Relaxed structures: F-43m AlAs(100) on I4/mcm SrS2(112)

6 cells of AlAs(100) on 2 of SrS2(112), with [010] along [11-1]; the film is strained by +1.7% and +1.5% in the plane and −1.6% along its normal. The learned potential PET-MAD placed the film on the substrate, for up to three pairs of terminations. DFT then relaxed up to 6 Å on each side of the interface, with the rest of the substrate held and the rest of the film rigid, and the same atoms of each slab alone.

The interface (42 Al, 42 As, 56 S and 28 Sr atoms), relaxed in r2SCAN+rVV10:
168
Lattice="5.7617 0 0 0 17.2615 0 0 0 51.2" pbc="T T F"
S 4.644 6.473 6.75
S 4.644 15.104 6.75
S 3.701 1.102 7.473
S 3.706 3.219 7.473
S 3.701 9.733 7.473
S 3.706 11.85 7.473
Sr 0.785 4.351 7.567
Sr 0.781 8.599 7.568
Sr 0.785 12.982 7.567
Sr 0.781 17.229 7.568
S 3.04 6.478 8.115
S 3.04 15.109 8.115
S 1.259 2.158 9.646
S 1.259 10.789 9.646
Sr 3.385 0.006 10.33
Sr 3.382 4.313 10.329
Sr 3.385 8.637 10.33
Sr 3.382 12.944 10.329
S 0.512 5.419 10.353
S 0.517 7.526 10.353
S 0.512 14.05 10.353
S 0.517 16.156 10.353
S 5.45 2.159 11.059
S 5.45 10.79 11.059
S 3.808 6.473 12.507
S 3.808 15.104 12.507
Sr 0.14 0 13.204
S 3.021 1.106 13.204
S 3.021 3.209 13.204
Sr 0.14 4.315 13.204
Sr 0.14 8.631 13.204
S 3.021 9.737 13.204
S 3.021 11.84 13.204
Sr 0.14 12.946 13.204
S 2.234 6.473 13.9
S 2.234 15.104 13.9
S 0.576 2.158 15.366
S 0.576 10.788 15.366
Sr 2.67 0 16.063
Sr 2.67 4.315 16.063
S 5.551 5.422 16.063
S 5.551 7.524 16.063
Sr 2.67 8.631 16.063
Sr 2.67 12.946 16.063
S 5.551 14.053 16.063
S 5.551 16.155 16.063
S 4.763 2.158 16.759
S 4.763 10.788 16.759
S 3.106 6.473 18.226
S 3.106 15.104 18.226
Sr 5.199 0 18.922
S 2.319 1.106 18.922
S 2.319 3.209 18.922
Sr 5.199 4.315 18.922
Sr 5.199 8.631 18.922
S 2.319 9.737 18.922
S 2.319 11.84 18.922
Sr 5.199 12.946 18.922
S 1.531 6.473 19.619
S 1.531 15.104 19.619
S 5.65 10.793 21.065
S 5.582 2.164 21.181
Sr 1.982 12.941 21.708
Sr 1.957 17.246 21.733
Sr 2.01 4.317 21.796
S 4.935 5.393 21.788
S 4.921 7.512 21.799
Sr 2.013 8.659 21.752
S 4.845 14.016 21.768
S 4.815 16.127 21.826
S 4.085 10.761 22.48
S 4.02 2.085 22.618
S 2.61 6.561 23.756
S 2.274 15.067 23.841
S 1.548 1.028 24.518
S 1.621 9.822 24.541
S 1.582 11.908 24.463
S 1.234 3.119 24.698
Sr 4.405 12.869 24.663
Sr 4.559 8.747 24.788
Sr 4.409 17.049 24.828
Sr 4.273 4.358 24.982
S 0.983 6.327 25.107
S 0.647 14.9 25.177
Al 1.403 13.104 26.618
Al 1.41 1.686 26.79
Al 1.449 7.052 27.197
As 5.591 11.48 27.474
As 3.161 14.515 27.467
As 3.05 8.71 27.629
As 5.646 0.084 27.657
As 3.113 3.063 27.672
As 5.458 5.61 27.814
Al 1.433 10.164 28.923
Al 1.522 15.873 28.902
Al 4.357 12.997 28.996
Al 4.351 1.517 29.146
Al 1.455 4.324 29.08
Al 4.276 7.256 29.203
As 2.888 0.019 30.425
As 0.035 8.74 30.429
As 2.874 11.572 30.381
As 0.061 14.451 30.364
As 0.039 2.927 30.517
As 2.832 5.792 30.519
Al 4.314 10.152 31.814
Al 1.455 13.009 31.807
Al 4.362 15.858 31.804
Al 1.478 1.459 31.851
Al 4.336 4.372 31.861
Al 1.422 7.278 31.857
As 0.013 0.057 33.224
As 2.894 2.934 33.224
As 0.013 5.811 33.224
As 2.894 8.688 33.224
As 0.013 11.565 33.224
As 2.894 14.442 33.224
Al 4.335 1.496 34.618
Al 1.454 4.373 34.618
Al 4.335 7.25 34.618
Al 1.454 10.126 34.618
Al 4.335 13.003 34.618
Al 1.454 15.88 34.618
As 2.894 0.057 36.013
As 0.013 2.934 36.013
As 2.894 5.811 36.013
As 0.013 8.688 36.013
As 2.894 11.565 36.013
As 0.013 14.442 36.013
Al 1.454 1.496 37.407
Al 4.335 4.373 37.407
Al 1.454 7.25 37.407
Al 4.335 10.126 37.407
Al 1.454 13.003 37.407
Al 4.335 15.88 37.407
As 0.013 0.057 38.801
As 2.894 2.934 38.801
As 0.013 5.811 38.801
As 2.894 8.688 38.801
As 0.013 11.565 38.801
As 2.894 14.442 38.801
Al 4.335 1.496 40.195
Al 1.454 4.373 40.195
Al 4.335 7.25 40.195
Al 1.454 10.126 40.195
Al 4.335 13.003 40.195
Al 1.454 15.88 40.195
As 2.885 0.043 41.583
As 0.026 2.945 41.588
As 2.885 5.796 41.583
As 0.026 8.699 41.588
As 2.885 11.55 41.583
As 0.026 14.453 41.588
Al 1.454 1.49 43.012
Al 4.332 4.371 43.017
Al 1.454 7.244 43.012
Al 4.332 10.124 43.017
Al 1.454 12.997 43.012
Al 4.332 15.878 43.017
Al 1.439 4.361 44.221
Al 1.439 10.115 44.221
Al 1.439 15.869 44.221
As 5.594 0.236 44.459
As 3.068 2.753 44.456
As 5.594 5.99 44.459
As 3.068 8.506 44.456
As 5.594 11.744 44.459
As 3.068 14.26 44.456

The strained slab of F-43m AlAs(100) alone (42 Al and 42 As atoms), relaxed in r2SCAN+rVV10:
84
Lattice="5.7617 0 0 0 17.2615 0 0 0 30.24" pbc="T T F"
As 3.078 3.108 6.655
As 5.598 5.624 6.655
As 3.077 8.862 6.653
As 5.599 11.377 6.654
As 3.078 14.615 6.653
As 5.599 17.131 6.656
Al 1.456 1.489 6.798
Al 1.455 7.244 6.799
Al 1.456 12.997 6.796
Al 4.341 1.49 8.123
Al 1.459 4.368 8.123
Al 4.339 7.245 8.122
Al 1.46 10.122 8.123
Al 4.341 12.998 8.122
Al 1.461 15.875 8.123
As 2.894 0.06 9.549
As 0.028 2.922 9.548
As 2.893 5.814 9.549
As 0.027 8.675 9.548
As 2.894 11.568 9.548
As 0.028 14.429 9.548
Al 1.46 1.489 10.947
Al 4.34 4.366 10.933
Al 1.46 7.243 10.947
Al 4.34 10.12 10.933
Al 1.46 12.997 10.947
Al 4.341 15.873 10.933
As 0.02 0.05 12.331
As 2.901 2.926 12.331
As 0.02 5.803 12.331
As 2.901 8.68 12.331
As 0.02 11.557 12.331
As 2.901 14.434 12.331
Al 4.342 1.488 13.726
Al 1.461 4.365 13.726
Al 4.342 7.242 13.726
Al 1.461 10.119 13.726
Al 4.342 12.996 13.726
Al 1.461 15.873 13.726
As 2.901 0.05 15.12
As 0.02 2.926 15.12
As 2.901 5.803 15.12
As 0.02 8.68 15.12
As 2.901 11.557 15.12
As 0.02 14.434 15.12
Al 1.461 1.488 16.514
Al 4.342 4.365 16.514
Al 1.461 7.242 16.514
Al 4.342 10.119 16.514
Al 1.461 12.996 16.514
Al 4.342 15.873 16.514
As 0.02 0.05 17.908
As 2.901 2.926 17.908
As 0.02 5.803 17.908
As 2.901 8.68 17.908
As 0.02 11.557 17.908
As 2.901 14.434 17.908
Al 4.342 1.488 19.302
Al 1.461 4.365 19.302
Al 4.342 7.242 19.302
Al 1.461 10.119 19.302
Al 4.342 12.996 19.302
Al 1.461 15.873 19.302
As 2.892 0.035 20.69
As 0.033 2.937 20.695
As 2.892 5.789 20.69
As 0.033 8.691 20.695
As 2.892 11.543 20.69
As 0.033 14.445 20.695
Al 1.461 1.482 22.119
Al 4.338 4.363 22.124
Al 1.461 7.236 22.119
Al 4.338 10.117 22.124
Al 1.461 12.99 22.119
Al 4.338 15.871 22.124
Al 1.446 4.354 23.328
Al 1.446 10.107 23.328
Al 1.446 15.861 23.328
As 5.601 0.228 23.565
As 3.075 2.745 23.563
As 5.601 5.982 23.565
As 3.075 8.499 23.563
As 5.601 11.736 23.565
As 3.075 14.252 23.563

The interface (42 Al, 42 As, 56 S and 28 Sr atoms), relaxed in r2SCAN+rVV10:
168
Lattice="5.7617 0 0 0 17.2615 0 0 0 53.76" pbc="T T F"
S 4.644 6.473 6.648
S 4.644 15.104 6.648
S 3.701 1.102 7.371
S 3.706 3.219 7.371
S 3.701 9.733 7.371
S 3.706 11.85 7.371
Sr 0.785 4.351 7.465
Sr 0.781 8.599 7.466
Sr 0.785 12.982 7.465
Sr 0.781 17.229 7.466
S 3.04 6.478 8.012
S 3.04 15.109 8.012
S 1.259 2.158 9.544
S 1.259 10.789 9.544
Sr 3.385 0.006 10.228
Sr 3.382 4.313 10.226
Sr 3.385 8.637 10.228
Sr 3.382 12.944 10.226
S 0.512 5.419 10.251
S 0.517 7.526 10.25
S 0.512 14.05 10.251
S 0.517 16.156 10.25
S 5.45 2.159 10.957
S 5.45 10.79 10.957
S 3.808 6.473 12.405
S 3.808 15.104 12.405
Sr 0.14 0 13.101
S 3.021 1.106 13.101
S 3.021 3.209 13.101
Sr 0.14 4.315 13.101
Sr 0.14 8.631 13.101
S 3.021 9.737 13.101
S 3.021 11.84 13.101
Sr 0.14 12.946 13.101
S 2.234 6.473 13.798
S 2.234 15.104 13.798
S 0.576 2.158 15.264
S 0.576 10.788 15.264
Sr 2.67 0 15.96
Sr 2.67 4.315 15.96
S 5.551 5.422 15.96
S 5.551 7.524 15.96
Sr 2.67 8.631 15.96
Sr 2.67 12.946 15.96
S 5.551 14.053 15.96
S 5.551 16.155 15.96
S 4.763 2.158 16.657
S 4.763 10.788 16.657
S 3.106 6.473 18.123
S 3.106 15.104 18.123
Sr 5.199 0 18.82
S 2.319 1.106 18.82
S 2.319 3.209 18.82
Sr 5.199 4.315 18.82
Sr 5.199 8.631 18.82
S 2.319 9.737 18.82
S 2.319 11.84 18.82
Sr 5.199 12.946 18.82
S 1.531 6.473 19.516
S 1.531 15.104 19.516
S 5.653 2.142 20.974
S 5.635 10.788 20.979
S 4.835 5.427 21.644
Sr 1.987 4.298 21.676
S 4.826 7.532 21.66
Sr 1.959 8.644 21.698
Sr 1.969 12.927 21.731
S 4.845 14.037 21.715
S 4.85 16.146 21.699
Sr 1.974 17.253 21.734
S 4.093 2.171 22.397
S 4.082 10.775 22.408
S 2.375 15.059 23.864
S 2.322 6.458 23.977
S 1.691 3.179 24.438
Sr 4.683 4.377 24.453
Sr 4.551 8.556 24.507
S 1.627 9.714 24.475
S 1.617 1.086 24.588
S 1.635 11.808 24.559
Sr 4.556 12.915 24.648
Sr 4.557 17.218 24.58
S 0.801 15.094 25.266
S 0.834 6.466 25.484
As 3.872 15.218 27.035
As 4.597 10.304 27.057
As 3.65 3.34 27.161
Al 3.063 5.031 28.646
Al 5.351 8.766 28.641
Al 3.114 10.921 28.741
Al 5.323 14.432 28.69
Al 5.266 2.885 28.791
Al 3.104 16.544 28.772
As 4.216 6.887 29.86
As 1.29 4.029 30.028
As 1.374 9.732 30.01
As 4.229 12.665 30.047
As 1.297 15.51 30.049
As 4.232 1.052 30.061
Al 2.742 2.534 31.402
Al 5.624 5.482 31.401
Al 2.785 8.266 31.39
Al 5.663 11.184 31.412
Al 2.75 14.047 31.441
Al 5.652 16.924 31.494
As 1.333 1.119 32.837
As 4.196 3.997 32.786
As 1.328 6.87 32.812
As 4.213 9.726 32.794
As 1.322 12.61 32.829
As 4.19 15.482 32.84
Al 5.647 2.549 34.212
Al 2.766 5.425 34.212
Al 5.647 8.302 34.212
Al 2.766 11.179 34.212
Al 5.647 14.056 34.212
Al 2.766 16.933 34.212
As 4.206 1.11 35.606
As 1.325 3.987 35.606
As 4.206 6.864 35.606
As 1.325 9.741 35.606
As 4.206 12.618 35.606
As 1.325 15.495 35.606
Al 2.766 2.549 37
Al 5.647 5.425 37
Al 2.766 8.302 37
Al 5.647 11.179 37
Al 2.766 14.056 37
Al 5.647 16.933 37
As 1.325 1.11 38.394
As 4.206 3.987 38.394
As 1.325 6.864 38.394
As 4.206 9.741 38.394
As 1.325 12.618 38.394
As 4.206 15.495 38.394
Al 5.647 2.549 39.788
Al 2.766 5.425 39.788
Al 5.647 8.302 39.788
Al 2.766 11.179 39.788
Al 5.647 14.056 39.788
Al 2.766 16.933 39.788
As 4.206 1.11 41.183
As 1.325 3.987 41.183
As 4.206 6.864 41.183
As 1.325 9.741 41.183
As 4.206 12.618 41.183
As 1.325 15.495 41.183
Al 2.747 2.564 42.572
Al 5.664 5.408 42.565
Al 2.747 8.318 42.572
Al 5.664 11.162 42.565
Al 2.747 14.072 42.572
Al 5.664 16.916 42.565
As 1.321 1.106 43.978
As 4.21 3.989 43.971
As 1.321 6.86 43.978
As 4.21 9.742 43.971
As 1.321 12.614 43.978
As 4.21 15.496 43.971
Al 3.153 0.054 45.258
Al 5.262 2.163 45.258
Al 3.153 5.808 45.258
Al 5.262 7.917 45.258
Al 3.153 11.562 45.258
Al 5.262 13.671 45.258
As 4.167 1.15 47.041
As 4.167 6.904 47.041
As 4.167 12.657 47.041

The strained slab of F-43m AlAs(100) alone (42 Al and 42 As atoms), relaxed in r2SCAN+rVV10:
84
Lattice="5.7617 0 0 0 17.2615 0 0 0 33.6" pbc="T T F"
As 4.211 3.973 6.757
As 4.207 9.727 6.758
As 4.21 15.481 6.757
Al 5.257 2.926 8.52
Al 3.163 5.017 8.521
Al 5.254 8.681 8.521
Al 3.16 10.772 8.521
Al 5.256 14.434 8.52
Al 3.163 16.525 8.521
As 4.211 1.095 9.812
As 1.33 3.971 9.811
As 4.21 6.848 9.813
As 1.327 9.724 9.811
As 4.21 12.602 9.812
As 1.329 15.478 9.81
Al 2.753 2.515 11.225
Al 5.669 5.427 11.225
Al 2.752 8.27 11.226
Al 5.668 11.182 11.225
Al 2.752 14.023 11.226
Al 5.669 16.935 11.225
As 1.331 1.093 12.633
As 4.212 3.97 12.607
As 1.331 6.847 12.633
As 4.212 9.724 12.607
As 1.331 12.6 12.633
As 4.212 15.478 12.607
Al 5.652 2.531 14.01
Al 2.771 5.408 14.01
Al 5.652 8.284 14.01
Al 2.771 11.161 14.01
Al 5.652 14.038 14.01
Al 2.771 16.915 14.01
As 4.212 1.092 15.404
As 1.331 3.969 15.404
As 4.212 6.846 15.404
As 1.331 9.723 15.404
As 4.212 12.6 15.404
As 1.331 15.477 15.404
Al 2.771 2.531 16.798
Al 5.652 5.408 16.798
Al 2.771 8.284 16.798
Al 5.652 11.161 16.798
Al 2.771 14.038 16.798
Al 5.652 16.915 16.798
As 1.331 1.092 18.192
As 4.212 3.969 18.192
As 1.331 6.846 18.192
As 4.212 9.723 18.192
As 1.331 12.6 18.192
As 4.212 15.477 18.192
Al 5.652 2.531 19.587
Al 2.771 5.408 19.587
Al 5.652 8.284 19.587
Al 2.771 11.161 19.587
Al 5.652 14.038 19.587
Al 2.771 16.915 19.587
As 4.212 1.092 20.981
As 1.331 3.969 20.981
As 4.212 6.846 20.981
As 1.331 9.723 20.981
As 4.212 12.6 20.981
As 1.331 15.477 20.981
Al 2.752 2.546 22.371
Al 5.67 5.39 22.363
Al 2.752 8.3 22.371
Al 5.67 11.144 22.363
Al 2.752 14.054 22.371
Al 5.67 16.898 22.363
As 1.327 1.088 23.776
As 4.215 3.971 23.769
As 1.327 6.842 23.776
As 4.215 9.725 23.769
As 1.327 12.596 23.776
As 4.215 15.478 23.769
Al 3.159 0.036 25.056
Al 5.268 2.145 25.056
Al 3.159 5.79 25.056
Al 5.268 7.899 25.056
Al 3.159 11.544 25.056
Al 5.268 13.653 25.056
As 4.173 1.132 26.839
As 4.173 6.886 26.839
As 4.173 12.639 26.839
